Relaxed crystal structures

ZrO2 (P-43m), relaxed in r2SCAN:
{"group": "P-43m", "cell": {"a": 5.115}, "sites": [["Zr", "3c", 0, 0.5, 0.5], ["Zr", "1a", 0, 0, 0], ["O", "4e", 0.2292, 0.2292, 0.2292], ["O", "4e", 0.7226, 0.7226, 0.7226]]}
